Relaxed surfaces of ZnMgCd2Te4 (I-42m)

Miller indices refer to the conventional cell with roughly a = 6.4 Å, c = 12.8 Å. A slab's termination, or an adsorbate's site, needn't be the most stable one. Unless it was free, the lattice is the bulk crystal's, which may come from another functional.

A (110) slab (6 Cd, 3 Mg, 12 Te and 3 Zn atoms), relaxed in r2SCAN with the first 8 atoms held:
24
Lattice="7.8561 0 0 -2.5886 7.4173 0 0 0 25.8372" pbc="T T F"
Mg 0 0 11.739
Te 0.13 2.802 11.739
Zn 2.634 3.709 11.739
Te 2.664 6.372 11.739
Te 3.87 2.83 13.928
Cd 3.928 0 14.013
Cd -1.294 3.709 14.013
Te -1.352 6.539 14.098
Te -0.061 2.713 6.983
Te 2.686 6.581 6.983
Mg 2.285 3.956 7.733
Zn 7.494 0.257 7.759
Cd -1.233 3.658 9.363
Te -1.314 6.512 9.418
Cd 1.407 7.376 9.363
Te 3.922 2.794 9.604
Te 0.066 2.64 16.26
Te 2.796 6.485 16.26
Mg 2.672 3.681 16.354
Zn -2.533 7.378 16.364
Cd 3.579 0.276 17.981
Cd 6.186 3.947 17.981
Te -1.471 6.624 18.642
Te 3.77 2.902 18.785

A (102) slab (10 Cd, 5 Mg, 20 Te and 5 Zn atoms), relaxed in r2SCAN:
40
Lattice="6.4328 0 0 0 18.1558 0 0 0 23.6627" pbc="T T F"
Te 1.603 4.544 7.005
Te 1.584 9.225 7.142
Te 1.679 13.489 7.086
Te 1.433 18.153 7.2
Mg 2.856 2.253 7.831
Cd 2.85 6.868 7.836
Cd 2.864 15.873 7.848
Zn 2.85 11.339 7.91
Cd 0.189 4.545 9.438
Te 5.021 2.179 9.524
Mg 0.128 9.09 9.508
Te 4.888 11.343 9.511
Cd 0.164 13.624 9.458
Zn 0.144 18.152 9.486
Te 5.011 15.98 9.605
Te 4.919 6.821 9.686
Te 1.631 18.132 11.731
Cd 3.331 2.26 11.795
Te 1.761 4.635 11.836
Zn 3.344 6.799 11.831
Te 1.761 8.963 11.826
Mg 3.323 15.877 11.831
Cd 3.331 11.337 11.868
Te 1.631 13.621 11.932
Te 4.919 6.776 13.976
Te 5.021 11.418 14.138
Te 5.011 15.773 14.057
Te 4.888 2.254 14.151
Mg 0.128 4.507 14.154
Cd 0.189 9.052 14.225
Zn 0.144 13.601 14.177
Cd 0.164 18.129 14.205
Zn 2.85 2.258 15.753
Cd 2.85 6.73 15.827
Mg 2.856 11.345 15.832
Cd 2.864 15.88 15.815
Te 1.584 4.372 16.521
Te 1.433 13.6 16.463
Te 1.679 0.108 16.577
Te 1.603 9.053 16.658

A (001) slab (4 Cd, 2 Mg, 8 Te and 2 Zn atoms), relaxed in r2SCAN:
16
Lattice="6.4328 0 0 0 6.4328 0 0 0 27.1905" pbc="T T F"
Cd 0 3.216 8.674
Te 4.643 1.298 8.811
Te 1.79 5.135 8.811
Zn 0 0 10.371
Mg 3.216 3.216 10.379
Te 1.503 1.594 11.913
Te 4.93 4.838 11.913
Cd 3.216 0 13.499
Cd 0 3.216 13.692
Te 4.719 1.622 15.277
Te 1.714 4.811 15.277
Mg 0 0 16.811
Zn 3.216 3.216 16.819
Te 1.426 1.919 18.379
Te 5.007 4.514 18.379
Cd 3.216 0 18.516

A (103) slab (12 Cd, 6 Mg, 24 Te and 6 Zn atoms), relaxed in r2SCAN with the first 18 atoms held:
48
Lattice="12.02 0 0 3.4427 12.3965 0 0 0 25.053" pbc="T T F"
Cd 9.423 4.059 10.748
Cd 11.145 10.258 10.748
Te 12.075 4.929 11.229
Te 13.797 11.127 11.229
Zn 1.692 2.868 11.637
Zn 3.413 9.067 11.637
Te 4.157 3.79 12.045
Te 5.878 9.988 12.045
Cd 5.981 1.677 12.527
Cd 7.702 7.876 12.527
Te 8.568 2.69 13.075
Te 10.289 8.889 13.075
Mg 10.269 0.486 13.416
Mg 11.991 6.684 13.416
Te 0.843 1.498 13.757
Te 2.565 7.696 13.757
Cd 4.259 5.493 14.305
Cd 5.981 11.692 14.305
Te 5.443 3.873 7.513
Te 6.898 9.743 7.47
Te 9.361 2.647 8.23
Cd 3.355 2.48 8.271
Te 11.102 8.74 8.371
Zn 8.566 8.278 8.609
Zn 6.903 2.036 8.675
Cd 10.791 0.683 9.37
Te 3.52 7.714 9.378
Cd 12.895 7.02 9.53
Te 1.599 1.056 9.648
Mg 6.864 11.185 9.693
Mg 5.073 5.488 9.896
Te 5.972 0.127 10.163
Te 7.757 6.284 10.208
Te 5.258 0.164 14.793
Te 6.91 6.414 14.816
Zn 8.706 4.423 15.181
Zn 10.169 10.243 15.356
Cd 13.004 3.651 15.536
Te 12.808 11.18 15.456
Cd 3.142 9.562 15.693
Te 11.013 5.503 15.761
Mg 5.262 2.449 16.336
Mg 7.303 8.619 16.519
Te 3.367 4.334 16.737
Cd 8.565 0.937 16.777
Te 5.338 10.548 16.851
Te 7.657 3.307 17.457
Te 9.621 9.301 17.608
